Relaxed surfaces of Ca4TeS3 (P21/m)

Miller indices refer to the conventional cell with roughly a = 14.3 Å, b = 4.1 Å, c = 7.2 Å, beta = 109.5°. A slab's termination, or an adsorbate's site, needn't be the most stable one. Unless it was free, the lattice is the bulk crystal's, which may come from another functional.

A (20-1) slab (16 Ca, 12 S and 4 Te atoms), relaxed in r2SCAN+rVV10:
32
Lattice="4.1253 0 0 0 16.5392 0 0 0 24.0014" pbc="T T F"
Te 1.031 3.09 7.236
Ca 3.094 5.457 7.475
S 1.031 7.446 7.614
Ca 3.094 0.808 7.709
S 1.031 11.407 7.731
S 1.031 15.375 7.694
Ca 3.094 9.424 7.785
Ca 3.094 13.38 7.83
S 3.094 0.956 10.542
Ca 1.031 2.903 10.494
Te 3.094 5.189 10.48
Ca 1.031 7.467 10.504
Ca 1.031 15.443 10.485
S 3.094 9.412 10.577
Ca 1.031 11.42 10.569
S 3.094 13.405 10.604
S 1.031 7.29 13.397
Ca 3.094 9.275 13.433
S 1.031 11.283 13.424
Ca 3.094 1.253 13.508
S 1.031 3.199 13.46
Ca 3.094 5.252 13.517
Ca 3.094 13.228 13.498
Te 1.031 15.506 13.522
Ca 1.031 7.315 16.171
Ca 1.031 11.27 16.217
Ca 1.031 3.347 16.292
S 3.094 5.319 16.307
S 3.094 9.288 16.27
S 3.094 13.249 16.387
Ca 1.031 15.238 16.526
Te 3.094 1.066 16.766

A (20-1) slab (16 Ca, 12 S and 4 Te atoms), relaxed in r2SCAN+rVV10:
32
Lattice="4.1253 0 0 0 16.5392 0 0 0 24.0746" pbc="T T F"
Te 3.094 1.073 7.289
Ca 1.031 11.251 7.646
S 3.094 13.327 7.577
Ca 1.031 15.305 7.646
S 3.094 9.226 7.736
Ca 1.031 3.348 7.786
S 3.094 5.284 7.815
Ca 1.031 7.266 7.901
Ca 3.094 13.622 10.386
Ca 3.094 1.076 10.488
S 1.031 15.597 10.471
S 1.031 3.114 10.58
Ca 3.094 5.128 10.644
Te 1.031 11.333 10.627
S 1.031 7.135 10.713
Ca 3.094 9.081 10.653
S 3.094 1.093 13.361
Ca 1.031 3.1 13.431
Te 3.094 13.434 13.447
Ca 1.031 15.686 13.422
S 3.094 5.114 13.494
Ca 1.031 7.152 13.587
S 3.094 9.17 13.603
Ca 1.031 11.145 13.689
Ca 3.094 0.962 16.174
S 1.031 2.944 16.259
Ca 3.094 4.88 16.289
S 1.031 15.541 16.339
Ca 3.094 9.462 16.429
Ca 3.094 13.516 16.429
S 1.031 11.44 16.498
Te 1.031 7.155 16.786

A (211) slab (32 Ca, 24 S and 8 Te atoms), relaxed in r2SCAN+rVV10:
64
Lattice="8.2776 0 0 -0.0285 16.5135 0 0 0 24.0773" pbc="T T F"
Te 3.132 9.237 7.231
Te 3.109 13.507 7.24
Ca 0.836 11.36 7.494
Ca 0.972 7.058 7.598
S 7.207 9.218 7.613
S 7.245 5.044 7.696
Ca 5.339 11.393 7.721
S 7.226 13.523 7.713
S 3.129 1.073 7.795
S 7.274 1.105 7.788
S 3.137 5.05 7.768
Ca 5.23 7.042 7.785
Ca 0.951 15.622 7.826
Ca 5.255 15.641 7.798
Ca 1.1 3.073 7.893
Ca 5.158 3.053 7.862
Ca 7.084 9.269 10.399
Ca 7.196 5.021 10.513
Te 1.064 11.378 10.506
S 5.179 11.429 10.534
Ca 7.183 13.54 10.547
Ca 3.193 13.553 10.522
Ca 3.118 1.019 10.604
Ca 7.298 1.047 10.639
Ca 3.2 5.021 10.625
S 5.174 7.147 10.592
Te 1.072 7.197 10.6
Ca 3.304 9.295 10.558
S 1.04 15.524 10.605
S 5.187 15.55 10.604
S 1.075 3.041 10.666
S 5.195 3.016 10.67
S 3.134 13.494 13.407
S 7.254 13.469 13.412
Ca 1.031 15.463 13.438
S 3.142 0.959 13.474
S 7.288 0.986 13.473
Ca 1.146 2.97 13.531
S 3.15 5.08 13.543
Ca 5.025 7.215 13.52
Te 7.257 9.313 13.477
S 3.155 9.363 13.485
Ca 5.129 11.489 13.452
Ca 5.211 15.491 13.473
Ca 5.136 2.957 13.555
Te 7.265 5.132 13.571
Ca 1.132 11.489 13.565
Ca 1.245 7.241 13.679
Ca 7.229 13.437 16.184
Ca 3.171 13.457 16.215
Ca 3.073 0.869 16.279
Ca 7.378 0.888 16.252
Ca 3.099 9.468 16.292
S 5.192 11.459 16.309
S 1.055 15.405 16.289
S 5.2 15.437 16.282
S 1.103 2.987 16.364
Ca 2.99 5.117 16.356
S 1.084 11.466 16.381
S 1.122 7.292 16.464
Ca 7.357 9.452 16.48
Ca 7.493 5.149 16.583
Te 5.22 3.003 16.837
Te 5.196 7.273 16.847
